Relaxed surfaces of SiHfTeIn2 (P4/nmm)

Miller indices refer to the conventional cell with roughly a = 3.7 Å, c = 17.1 Å. A slab's termination, or an adsorbate's site, needn't be the most stable one. Unless it was free, the lattice is the bulk crystal's, which may come from another functional.

A (001) slab (2 Hf, 4 In, 2 Si and 2 Te atoms), relaxed in r2SCAN+rVV10 with the first 3 atoms held:
10
Lattice="3.6743 0 0 0 3.6743 0 0 0 29.7594" pbc="T T F"
In 0.919 0.919 13.137
Te 2.756 2.756 15.441
Hf 0.919 0.919 16.777
In 2.756 2.756 7.39
In 0.919 0.919 9.337
In 2.756 2.756 11.203
Si 2.756 0.919 18.851
Si 0.919 2.756 18.851
Hf 2.756 2.756 20.936
Te 0.919 0.919 22.306

A (113) slab (10 Hf, 20 In, 10 Si and 10 Te atoms), relaxed in r2SCAN+rVV10:
50
Lattice="5.1962 0 0 2.5981 18.759 0 0 0 26.7951" pbc="T T F"
In 5.196 4.564 7.888
Te 5.196 1.231 8.248
Te 2.6 13.216 8.233
In 2.599 6.241 8.475
Hf 2.598 0.289 8.78
Si 3.887 16.692 8.891
Si 6.505 16.692 8.891
In 5.197 8.082 9.087
Hf 5.197 14.322 9.085
In 2.603 10.164 9.365
In 2.595 3.385 9.722
Te 5.197 11.919 10.643
In 5.196 5.107 10.888
Hf 2.598 18.053 10.888
Si 3.925 15.611 11.126
Si 6.469 15.61 11.126
Hf 2.599 13.189 11.262
In 2.597 7.123 11.41
Te 2.598 0.461 11.527
In 5.194 8.563 12.124
In 5.197 2.387 12.362
In 2.599 4.22 12.869
Te 2.597 10.826 12.957
Hf 5.197 16.862 13.25
Si 3.881 14.441 13.398
Si 6.511 14.441 13.397
Hf 5.195 12.02 13.545
Te 2.599 18.056 13.839
In 5.196 5.903 13.926
In 2.598 7.736 14.433
In 2.6 1.56 14.671
Te 5.197 9.662 15.268
In 5.198 3 15.385
Hf 2.597 15.693 15.534
Si 3.923 13.272 15.67
Si 6.468 13.271 15.669
In 2.599 5.016 15.907
Hf 2.598 10.829 15.907
Te 5.195 16.963 16.153
In 5.2 6.738 17.073
In 2.593 18.718 17.431
In 2.598 2.041 17.708
Hf 5.196 14.56 17.71
Si 3.887 12.19 17.904
Si 6.505 12.19 17.905
Hf 5.196 9.834 18.015
In 5.195 3.882 18.32
Te 2.598 8.892 18.547
Te 2.597 15.666 18.563
In 2.598 5.559 18.907

A (102) slab (16 Hf, 32 In, 16 Si and 16 Te atoms), relaxed in r2SCAN+rVV10 with the first 28 atoms held:
80
Lattice="7.3485 0 0 0 18.5782 0 0 0 28.4985" pbc="T T F"
Hf 0.919 17.212 12.033
Hf 4.593 17.212 12.033
Hf 2.756 12.678 12.081
Hf 6.43 12.678 12.081
In 2.756 4.397 12.515
In 6.43 4.397 12.515
Si 0.919 14.582 12.901
Si 4.593 14.582 12.901
Te 0.919 10.724 13.24
Te 4.593 10.724 13.24
In 0.919 1.977 13.473
In 4.593 1.977 13.473
In 2.756 7.881 14.016
In 6.43 7.881 14.016
Te 2.756 17.713 14.249
Te 6.43 17.713 14.249
Si 2.756 13.855 14.588
Si 6.43 13.855 14.588
In 0.919 5.461 14.974
In 4.593 5.461 14.974
Hf 0.919 15.759 15.408
Hf 4.593 15.759 15.408
Hf 2.756 11.224 15.455
Hf 6.43 11.224 15.455
In 2.756 2.944 15.89
In 6.43 2.944 15.89
Si 0.919 13.128 16.275
Si 4.593 13.128 16.275
Te 2.756 1.542 6.909
Si 6.43 16.621 7.932
Si 2.756 16.523 7.981
In 1.093 7.738 8.531
In 4.418 7.738 8.531
Hf 1.021 18.539 8.64
Hf 4.49 18.539 8.64
Hf 6.43 14.177 8.923
In 0.844 3.017 9.032
In 4.667 3.017 9.032
Hf 2.756 14.123 8.955
In 6.43 5.509 9.545
In 2.756 5.314 9.619
Si 0.919 16.024 9.561
Si 4.593 16.024 9.561
Te 0.907 12.091 9.733
Te 4.604 12.091 9.733
In 6.43 9.199 10.578
Te 6.43 0.572 10.747
In 2.756 9.396 10.717
Te 2.756 0.626 10.811
Si 2.756 15.311 11.305
Si 6.43 15.31 11.305
In 0.949 6.919 11.751
In 4.562 6.919 11.751
In 0.944 0.51 16.67
In 4.567 0.51 16.67
Te 0.918 9.294 16.765
Te 4.594 9.294 16.765
In 2.756 6.572 17.243
In 6.43 6.554 17.218
Te 6.43 16.339 17.586
Te 2.756 16.259 17.762
Si 6.43 12.417 17.94
Si 2.756 12.442 18.009
In 0.94 4.09 18.4
In 4.571 4.09 18.4
Hf 0.815 14.338 18.753
Hf 4.696 14.338 18.753
Hf 6.43 9.85 18.944
Hf 2.756 9.863 18.939
In 6.43 1.594 19.018
In 2.756 1.555 19.11
Si 0.912 11.837 19.537
Si 4.6 11.837 19.537
In 0.792 17.662 20.189
In 4.72 17.662 20.189
In 2.756 6.07 20.347
In 6.43 6.097 20.268
Te 0.921 8.515 20.741
Te 4.591 8.515 20.741
Te 6.43 14.882 21.02

A (111) slab (10 Hf, 20 In, 10 Si and 10 Te atoms), relaxed in r2SCAN+rVV10:
50
Lattice="5.1962 0 0 2.5981 17.2598 0 0 0 27.2185" pbc="T T F"
Te 2.598 2.771 7.205
Hf 5.196 1.894 7.856
In 5.195 5.366 8.169
In 2.597 7.061 8.586
In 2.597 10.524 8.569
Si 3.895 16.95 8.64
Si 6.497 16.95 8.641
In 5.195 8.871 8.836
Te 5.196 13.5 8.979
Hf 2.598 14.753 9.487
Hf 2.598 1.571 10.139
Te 5.196 2.92 10.402
In 2.598 5.035 10.846
In 5.196 11.026 10.988
In 5.196 6.76 11.138
Si 3.876 16.565 11.092
Si 6.516 16.565 11.092
In 2.598 8.816 11.264
Te 2.598 12.936 11.663
Hf 5.196 14.269 11.913
Hf 5.196 1.12 12.762
Te 2.598 2.38 12.958
In 5.196 4.542 13.362
In 5.197 8.584 13.547
Si 3.906 16.086 13.609
Si 6.486 16.087 13.609
In 2.598 6.329 13.671
In 2.598 10.371 13.857
Te 5.196 12.534 14.261
Hf 2.598 13.793 14.456
Hf 2.598 0.645 15.305
Te 5.196 1.977 15.555
In 5.196 6.097 15.954
In 2.599 8.153 16.081
Si 3.876 15.608 16.126
Si 6.516 15.608 16.126
In 2.598 3.887 16.23
In 5.197 9.879 16.372
Te 2.598 11.994 16.817
Hf 5.196 13.343 17.079
Hf 5.196 0.161 17.732
Te 2.598 1.413 18.239
In 2.599 6.042 18.382
In 5.197 4.389 18.65
In 5.198 7.852 18.633
Si 3.895 15.223 18.578
Si 6.498 15.223 18.578
In 2.599 9.547 19.05
Hf 2.599 13.019 19.363
Te 5.196 12.142 20.013

A (111) slab (14 Hf, 28 In, 14 Si and 14 Te atoms), relaxed in r2SCAN+rVV10:
70
Lattice="5.1962 0 0 2.5981 17.2598 0 0 0 32.3555" pbc="T T F"
Te 2.599 2.773 7.172
Hf 5.197 1.993 7.892
In 5.23 5.418 7.99
In 2.635 7.124 8.195
In 2.632 10.491 8.321
In 5.233 8.847 8.666
Si 3.892 17.036 8.67
Si 6.499 17.037 8.67
Te 5.196 13.594 8.995
Hf 2.597 14.842 9.532
Hf 2.597 1.665 10.162
Te 5.193 3.012 10.452
In 2.595 5.052 10.46
In 5.189 11.079 10.844
In 5.189 6.759 11.011
In 2.596 8.996 11.04
Si 3.877 16.651 11.123
Si 6.513 16.651 11.123
Te 2.597 13.007 11.713
Hf 5.195 14.353 11.943
Hf 5.195 1.202 12.782
Te 2.597 2.527 12.977
In 2.593 6.596 13.078
In 5.197 8.818 13.216
In 5.191 4.857 13.636
Si 3.903 16.165 13.643
Si 6.488 16.165 13.643
In 2.599 10.361 13.9
Te 5.196 12.579 14.264
Hf 2.598 13.886 14.51
Hf 2.598 0.716 15.291
Te 5.196 2.04 15.555
In 2.599 7.888 15.834
In 2.597 4.551 15.926
Si 3.896 15.695 16.178
Si 6.497 15.695 16.178
In 5.197 9.58 16.429
In 5.196 6.243 16.522
Te 2.598 12.091 16.8
Hf 5.196 13.415 17.064
Hf 5.196 0.245 17.845
Te 2.598 1.552 18.091
In 5.196 3.77 18.456
In 2.603 9.275 18.72
Si 3.904 15.226 18.713
Si 6.489 15.226 18.713
In 2.597 5.313 19.14
In 5.201 7.535 19.278
Te 5.197 11.604 19.378
Hf 2.599 12.929 19.573
Hf 5.197 17.038 20.412
Te 5.197 1.124 20.642
Si 3.879 14.739 21.233
Si 6.515 14.739 21.233
In 5.198 5.135 21.316
In 2.606 7.372 21.344
In 2.605 3.052 21.512
In 5.199 9.079 21.895
Te 2.601 11.119 21.903
Hf 5.198 12.466 22.194
Hf 2.599 16.549 22.824
Te 2.599 0.537 23.361
In 2.561 5.284 23.69
Si 3.894 14.354 23.685
Si 6.5 14.355 23.686
In 5.162 3.64 24.035
In 5.16 7.007 24.161
In 2.565 8.713 24.366
Hf 2.598 12.138 24.464
Te 5.196 11.358 25.183

A (223) slab (18 Hf, 36 In, 18 Si and 18 Te atoms), relaxed in r2SCAN+rVV10:
90
Lattice="5.1962 0 0 2.5981 35.005 0 0 0 26.398" pbc="T T F"
Te 5.072 31.863 7.635
In 4.909 5.275 7.677
Te 5.205 19.928 7.748
Si 3.88 34.802 7.935
In 2.381 10.144 8.21
In 2.29 6.803 8.268
Hf 2.607 19.046 8.34
Hf 2.454 32.614 8.503
In 4.913 8.554 8.55
Te 5.245 13.289 8.853
Si 1.349 16.769 8.858
Si 3.935 16.776 8.883
In 2.181 22.447 8.86
Te 5.202 2.298 9.109
In 4.742 24.105 9.355
Hf 2.649 14.497 9.502
Hf 2.618 1.355 9.632
In 2.143 25.785 9.717
In 4.798 27.497 9.807
In 2.768 4.555 10.258
Te 2.513 30.418 10.314
Si 3.822 34.112 10.277
Si 6.443 34.098 10.324
Hf 5.249 18.489 10.59
In 5.363 6.267 10.713
In 5.283 10.659 10.657
Hf 5.103 31.763 10.802
In 2.616 8.45 11.002
Te 2.665 19.771 10.995
Si 1.38 16.137 11.284
Si 3.928 16.135 11.281
In 5.248 21.79 11.345
Te 2.657 12.462 11.493
Hf 5.257 13.763 11.852
Hf 5.164 0.754 12.043
In 2.651 23.511 11.966
In 5.239 25.614 12.3
In 2.629 27.554 12.26
Te 2.559 1.963 12.397
In 5.156 3.982 12.695
Si 3.849 33.355 12.716
Si 6.425 33.364 12.683
Te 5.143 29.71 12.883
In 2.576 5.735 13.24
In 5.219 8.007 13.158
Hf 2.652 17.752 13.169
Hf 2.544 30.996 13.229
Te 5.249 19.037 13.515
In 2.638 9.76 13.703
Si 1.347 15.392 13.682
Si 3.967 15.383 13.715
Te 5.236 11.779 14.001
In 2.567 21.193 14.138
In 5.153 23.133 14.097
Hf 2.63 12.988 14.355
In 2.545 25.236 14.432
Hf 5.135 34.984 14.546
Te 5.138 1.281 14.905
In 5.145 26.957 15.052
Si 3.816 32.61 15.113
Si 6.464 32.612 15.117
In 5.178 5.293 15.395
Te 2.531 28.976 15.403
Hf 5.29 16.984 15.596
In 2.511 3.083 15.741
In 2.431 7.475 15.685
Hf 5.144 30.258 15.808
In 5.026 9.187 16.139
Si 1.374 14.635 16.121
Si 3.949 14.649 16.074
Te 2.683 18.33 16.084
In 5.594 21.25 16.591
In 3.054 22.962 16.681
Hf 5.176 12.388 16.766
Hf 2.548 34.25 16.896
In 5.65 24.642 17.043
Te 2.593 11.445 17.289
Te 2.549 0.453 17.545
In 3.015 26.301 17.538
Si 3.847 31.978 17.539
Si 6.457 31.971 17.515
In 2.881 5.188 17.848
Hf 2.743 16.133 17.895
In 5.505 6.94 18.129
Hf 2.59 29.702 18.058
In 5.413 3.598 18.188
Si 1.316 13.945 18.462
Te 5.187 28.819 18.65
In 2.885 8.467 18.721
Te 5.321 16.884 18.762

A (213) slab (14 Hf, 28 In, 14 Si and 14 Te atoms), relaxed in r2SCAN+rVV10 with the first 26 atoms held:
70
Lattice="8.2159 0 0 -1.6432 17.7609 0 0 0 25.9005" pbc="T T F"
In 2.876 9.426 10.935
In 5.34 11.527 11.183
Si 2.054 1.71 11.454
In -0.411 13.527 11.461
Te 2.054 15.968 11.611
Hf 0.411 3.93 11.668
Hf 4.519 17.48 12.029
Te 2.876 5.442 12.086
Si 4.519 1.938 12.243
In 5.34 7.883 12.236
In -0.411 9.882 12.514
In 2.054 11.984 12.762
Si 6.984 2.166 13.032
In 4.519 13.983 13.039
Hf 5.34 4.386 13.246
Te -1.232 16.424 13.189
Hf 2.876 0.175 13.607
Te -0.411 5.898 13.665
Si 1.232 2.394 13.822
In 2.054 8.339 13.815
In 4.519 10.338 14.092
In 6.984 12.44 14.34
Si 3.697 2.622 14.611
In 1.232 14.439 14.618
Hf 2.054 4.842 14.825
Te 3.697 16.88 14.768
In 5.881 5.921 7.674
Si 4.737 1.525 7.845
In 1.419 9.027 7.922
Te 0.604 15.394 7.973
Si 0.404 0.966 8.431
In 4.133 10.741 8.393
In 6.441 12.941 8.426
Hf 6.892 2.986 8.61
Te 1.253 4.435 8.786
Hf 2.766 16.791 8.987
Si 2.748 1.166 9.142
In 3.459 6.996 9.082
In 6.392 8.764 9.191
In 2.576 13.301 9.533
Te 5.303 15.722 9.599
In 0.397 11.111 9.802
Si 5.4 1.315 10.09
Hf 3.694 3.475 10.109
Hf -0.372 17.016 10.336
Te 6.153 4.95 10.52
In 0.484 7.129 10.458
Si 7.81 1.484 10.665
Hf 7.793 0.623 15.217
Te 4.521 6.425 15.188
Si 6.15 2.847 15.343
In 1.082 10.581 15.599
In 7.036 8.516 15.914
In 3.507 12.718 15.883
Si 0.313 3.126 16.055
In 6.178 14.752 16.157
Hf 6.915 5.309 16.407
Te 0.446 17.295 16.511
Hf 4.564 1.083 16.681
Si 3.005 3.278 16.952
In 5.985 11.214 17.011
In 3.646 9.175 17.08
Te 1.216 6.458 17.282
In 0.37 13.035 17.33
In 3.404 15.388 17.519
Si 5.316 3.464 17.618
Hf 3.855 5.66 17.764
Hf 1.144 1.709 17.965
Te 6.94 0.326 18.16
Te 5.977 7.159 18.685

A (103) slab (8 Hf, 16 In, 8 Si and 8 Te atoms), relaxed in r2SCAN+rVV10 with the first 15 atoms held:
40
Lattice="3.6743 0 0 0 20.3138 0 0 0 26.8161" pbc="T T F"
In 0.919 0.313 11.614
Si 2.756 13.834 11.6
Te 2.756 17.695 11.907
Hf 2.756 11.096 12.019
Hf 0.919 15.575 12.725
Te 0.919 8.977 12.837
In 2.756 6.045 13.13
Si 0.919 12.837 13.144
In 0.919 3.499 13.673
In 2.756 0.864 14.158
Si 2.756 11.84 14.687
In 0.919 18.633 14.7
Te 2.756 15.701 14.993
Hf 2.756 9.102 15.105
Hf 0.919 13.581 15.811
In 0.919 6.555 7.843
Te 2.756 19.204 8.099
In 2.756 3.983 8.331
Si 2.756 15.677 8.605
In 0.919 1.303 8.708
Hf 2.756 13.114 9.102
Te 0.919 10.945 9.596
Hf 0.919 17.566 9.634
In 2.756 8 10.049
Si 0.919 14.866 10.061
In 0.919 5.34 10.766
In 2.756 2.773 11.207
In 2.756 4.365 16.017
Si 0.919 10.864 16.141
Te 0.919 7.04 16.175
In 0.919 1.758 16.823
In 2.756 19.57 17.107
In 0.919 16.932 17.587
Si 2.756 9.926 17.754
Te 2.756 13.868 18.217
Hf 2.756 7.279 18.412
Hf 0.919 11.709 18.642
In 2.756 3.366 18.992
Si 0.919 9.196 19.277
Te 0.919 5.646 19.939

A (112) slab (10 Hf, 20 In, 10 Si and 10 Te atoms), relaxed in r2SCAN+rVV10 with the first 19 atoms held:
50
Lattice="5.1962 0 0 0 17.8368 0 0 0 27.6443" pbc="T T F"
In 0 6.093 11.583
In 2.598 7.959 12.151
Hf 0 0.091 12.471
In 0 9.723 12.688
Te 2.598 1.369 12.86
Si 1.299 15.566 13.11
Si 3.897 15.566 13.11
Te 2.598 11.926 13.359
In 0 3.573 13.531
Hf 0 13.205 13.749
In 2.598 5.337 14.068
In 0 7.202 14.636
Hf 2.598 17.171 14.956
In 2.598 8.966 15.174
Te 0 0.612 15.346
Si 1.299 14.809 15.595
Si 3.897 14.809 15.595
Te 0 11.169 15.845
In 2.598 2.816 16.017
Te 2.598 2.381 7.249
Hf 0 1.361 7.737
Te 2.598 13.406 8.259
Si 1.299 16.923 8.264
Si 3.897 16.923 8.264
In 0 5.021 8.589
Hf 0 14.638 8.895
In 2.598 6.772 9.233
In 0 8.696 9.74
In 2.598 10.626 9.903
Hf 2.598 0.81 9.954
Te 0 2.179 10.364
Si 1.277 16.289 10.658
Si 3.919 16.289 10.658
Te 0 12.61 10.894
In 2.598 4.291 11.068
Hf 2.598 13.933 11.254
Hf 2.598 12.445 16.259
In 0 4.665 16.427
In 2.598 6.615 16.988
Hf 0 16.434 17.363
In 0 8.476 17.794
Te 2.598 17.602 17.95
Si 1.307 14.14 17.993
Si 3.89 14.14 17.993
In 0 2.206 18.412
Hf 0 11.85 18.497
In 2.598 4.112 18.823
Te 2.598 10.921 19.086
In 0 5.829 19.437
In 2.598 7.67 19.885

A (110) slab (20 Hf, 40 In, 20 Si and 20 Te atoms), relaxed in r2SCAN+rVV10:
100
Lattice="10.3924 0 0 0 17.0631 0 0 0 27.9905" pbc="T T F"
Si 1.223 16.772 7.779
Si 3.942 16.755 7.769
Te 5.242 2.763 8.24
Te 10.34 2.904 8.337
Te 2.596 14.103 8.311
Te 7.793 13.92 8.419
Hf 2.579 1.716 8.793
In 5.326 7.934 8.831
In 7.074 5.387 8.886
In 0.09 11.429 8.915
Hf 7.791 1.801 8.961
In 2.831 6.073 8.978
In 0.104 7.865 8.962
In 2.66 9.65 9.035
In 7.918 9.619 9.007
In 5.242 11.383 8.964
Hf 5.233 14.841 9.04
Hf 10.348 14.844 9.045
Si 1.293 16.902 10.212
Si 3.891 16.894 10.204
Si 6.509 16.882 10.188
Si 9.079 16.892 10.2
In 10.38 5.283 10.588
Te 2.637 3.336 11.165
Hf 0.008 1.997 11.286
Hf 5.194 1.95 11.285
Te 7.78 3.326 11.267
In 8.066 7.407 11.266
In 7.716 11.542 11.368
In 5.091 6.182 11.489
Te 0.015 13.52 11.521
Te 5.164 13.538 11.528
Hf 7.792 14.834 11.482
Hf 2.588 14.864 11.495
In 2.254 7.702 11.6
In 5.237 9.463 11.618
In 2.654 11.351 11.556
In 10.256 9.711 11.666
Si 1.29 17.01 12.742
Si 3.897 17.011 12.741
Si 6.5 17.002 12.717
Si 9.093 17.003 12.715
In 2.629 5.556 13.743
Te 5.2 3.403 13.824
Te 10.391 3.423 13.818
In 7.767 5.677 13.809
In 7.779 9.491 13.783
Hf 2.595 2.101 13.879
Hf 7.799 2.078 13.92
In 0.006 7.435 13.887
In 2.592 9.629 14.103
Hf 0.003 14.962 14.112
Hf 5.191 14.985 14.07
In 5.211 7.572 14.207
In 5.223 11.386 14.181
In 10.361 11.507 14.248
Te 2.599 13.64 14.172
Te 7.791 13.66 14.167
Si 1.308 0.053 15.248
Si 9.093 0.052 15.25
Si 3.897 0.06 15.275
Si 6.491 0.061 15.273
In 2.735 7.352 16.325
In 10.337 5.712 16.434
In 7.753 7.6 16.372
In 0.344 9.361 16.39
Hf 0.01 2.199 16.496
Hf 5.198 2.229 16.508
Te 2.584 3.543 16.47
Te 7.827 3.525 16.463
In 7.9 10.881 16.502
In 5.275 5.521 16.622
In 4.924 9.656 16.724
Te 5.211 13.738 16.724
Hf 2.59 15.066 16.705
Hf 7.797 15.113 16.705
Te 10.353 13.727 16.826
In 2.611 11.78 17.403
Si 1.305 0.161 17.778
Si 3.911 0.171 17.791
Si 6.481 0.182 17.803
Si 9.099 0.169 17.787
Hf 2.643 2.219 18.945
Hf 7.758 2.222 18.95
In 7.749 5.681 19.026
In 5.073 7.444 18.983
In 10.33 7.414 18.955
In 2.494 9.198 19.028
In 10.16 10.99 19.012
Hf 5.199 15.262 19.029
In 2.508 5.634 19.076
In 5.917 11.676 19.104
In 7.664 9.129 19.16
Hf 0.019 15.347 19.198
Te 5.198 3.143 19.571
Te 0.002 2.96 19.68
Te 2.65 14.159 19.654
Te 7.749 14.3 19.751
Si 1.375 0.291 20.212
Si 9.049 0.308 20.222

A (112) slab (10 Hf, 20 In, 10 Si and 10 Te atoms), relaxed in r2SCAN+rVV10 with the first 17 atoms held:
50
Lattice="5.1962 0 0 0 17.8368 0 0 0 27.1073" pbc="T T F"
In 0 6.093 11.583
In 2.598 7.959 12.151
Hf 0 0.091 12.471
In 0 9.723 12.688
Te 2.598 1.369 12.86
Si 1.299 15.566 13.11
Si 3.897 15.566 13.11
Te 2.598 11.926 13.359
In 0 3.573 13.531
Hf 0 13.205 13.749
In 2.598 5.337 14.068
In 0 7.202 14.636
Hf 2.598 17.171 14.956
In 2.598 8.966 15.174
Te 0 0.612 15.346
Si 1.299 14.809 15.595
Si 3.897 14.809 15.595
Te 2.598 2.454 7.273
Hf 0 1.434 7.758
In 0 11.226 8.15
Te 2.598 13.56 8.221
Si 1.307 16.993 8.258
Si 3.89 16.993 8.258
In 0 5.133 8.539
Hf 0 14.713 8.872
In 2.598 6.745 9.044
In 0 8.501 9.682
Hf 2.598 0.859 9.97
In 2.598 10.211 10.021
Te 0 2.223 10.392
Si 1.286 16.322 10.652
Si 3.91 16.322 10.652
Te 0 12.672 10.873
In 2.598 4.383 11.053
Hf 2.598 13.956 11.218
Te 0 11.118 15.796
In 2.598 2.537 16.173
In 0 4.554 16.301
Hf 2.598 12.43 16.253
In 2.598 6.73 17.134
Hf 0 16.428 17.356
In 0 8.559 17.871
Si 1.306 14.131 17.974
Si 3.89 14.131 17.974
Te 2.598 17.597 17.958
Hf 0 11.825 18.456
In 0 2.361 18.663
In 2.598 4.173 18.801
Te 2.598 10.876 19.01
In 0 5.825 19.084

A (223) slab (18 Hf, 36 In, 18 Si and 18 Te atoms), relaxed in r2SCAN+rVV10 with the first 40 atoms held:
90
Lattice="5.1962 0 0 2.5981 35.005 0 0 0 27.1972" pbc="T T F"
In 5.196 6.499 11.254
Hf 5.196 18.366 11.299
Te 2.598 30.235 11.345
Te 2.598 19.669 11.597
Hf 5.196 31.538 11.643
In 2.598 8.4 11.688
In 5.196 10.197 12.099
Si 1.299 16.056 12.104
Si 3.897 16.056 12.104
In 5.196 21.915 12.11
In 2.598 23.712 12.52
Hf 5.196 0.574 12.566
Te 2.598 12.443 12.612
Te 2.598 1.877 12.863
Hf 5.196 13.746 12.909
In 5.196 25.613 12.955
In 5.196 4.123 13.376
In 2.598 27.411 13.365
Si 3.897 33.269 13.371
Si 6.495 33.269 13.371
In 2.598 5.921 13.787
Hf 2.598 17.788 13.832
Te 5.196 29.657 13.878
Te 5.196 19.091 14.13
In 5.196 7.822 14.221
Hf 2.598 30.96 14.176
In 2.598 9.619 14.631
Si 1.299 15.478 14.637
Si 3.897 15.478 14.637
In 2.598 21.337 14.643
Te 5.196 11.865 15.144
In 5.196 23.134 15.053
Hf 5.196 35.001 15.099
Te 5.196 1.299 15.396
Hf 2.598 13.168 15.442
In 2.598 25.035 15.487
In 2.598 3.545 15.909
In 5.196 26.832 15.898
Si 3.897 32.691 15.904
Si 6.495 32.691 15.904
Te 2.598 2.514 7.186
Hf 5.196 1.541 7.752
In 5.196 5.178 8.318
Si 3.901 34.316 8.434
Si 6.491 34.316 8.434
Te 5.196 19.757 8.481
Te 5.196 30.803 8.671
In 2.598 6.969 8.832
Hf 2.598 18.775 9.011
In 5.196 8.878 9.234
Hf 2.598 32.078 9.204
In 2.598 10.716 9.584
In 2.598 22.527 9.579
Si 1.296 16.543 9.673
Si 3.9 16.543 9.673
Hf 2.598 1.14 10.007
Te 5.196 13.128 9.952
In 5.196 24.303 10.041
Te 5.196 2.522 10.324
In 2.598 26.226 10.436
Hf 2.598 14.302 10.465
In 5.196 28.145 10.504
In 2.598 4.675 10.88
Si 3.879 33.839 10.866
Si 6.513 33.839 10.866
In 5.196 5.388 16.182
Hf 5.196 17.222 16.286
Te 2.598 28.995 16.41
In 2.598 7.384 16.601
Hf 5.196 30.37 16.734
Te 2.598 18.4 16.782
Si 1.31 14.971 17.074
Si 3.887 14.971 17.074
In 5.196 9.315 17.234
In 5.196 20.855 17.215
Hf 2.598 34.444 17.547
In 2.598 22.65 17.552
Hf 5.196 12.731 17.738
In 5.196 24.518 18.003
Te 2.598 0.636 18.055
Si 3.904 32.202 18.332
Si 6.488 32.202 18.332
In 5.196 3.084 18.359
Te 2.598 11.886 18.408
In 2.598 26.233 18.487
In 2.598 5.028 18.628
Hf 2.598 29.96 18.983
In 5.196 6.797 19.056
In 2.598 8.705 19.381
Te 5.196 28.971 19.531

A (113) slab (10 Hf, 20 In, 10 Si and 10 Te atoms), relaxed in r2SCAN+rVV10 with the first 16 atoms held:
50
Lattice="5.1962 0 0 2.5981 18.759 0 0 0 26.8371" pbc="T T F"
Hf 2.598 10.936 11.376
In 2.598 4.869 11.46
In 5.196 0.339 12.247
In 5.196 6.546 12.226
In 2.598 2.016 13.013
Hf 5.196 14.707 13.098
Te 2.598 8.641 13.184
Si 3.897 12.282 13.419
Si 6.495 12.282 13.419
Hf 5.196 9.857 13.739
Te 2.598 15.923 13.653
In 5.196 3.789 13.824
In 2.598 5.466 14.59
In 5.196 18.018 14.611
In 5.196 0.936 15.377
Hf 2.598 13.628 15.461
In 6.297 8.346 8.167
Te 2.577 17.751 8.224
In 3.355 3.787 8.318
Te 2.598 11.018 8.299
Hf 5.18 16.73 8.647
Si 3.881 14.375 8.821
Si 6.488 14.389 8.817
In 0.753 5.248 8.952
Hf 5.2 12.038 9.108
In 3.489 7.056 9.509
In 2.461 1.191 9.576
Hf 2.591 15.82 10.746
In 5.168 2.91 10.803
Te 5.201 9.71 10.799
Si 3.906 13.369 11.089
Si 6.483 13.37 11.092
Te 5.184 17.087 11.371
Te 5.209 7.477 15.466
Si 3.909 11.194 15.745
Si 6.486 11.195 15.748
In 2.626 2.895 16.034
Te 5.191 14.854 16.038
Hf 2.605 8.744 16.091
In 5.333 4.614 17.261
In 6.903 17.508 17.328
Hf 5.192 12.526 17.729
In 1.845 0.557 17.885
Si 3.904 10.175 18.02
Si 6.511 10.189 18.017
Hf 5.212 7.834 18.19
In 4.439 2.018 18.519
Te 2.598 13.546 18.539
Te 2.619 6.813 18.613
In 4.096 16.218 18.67
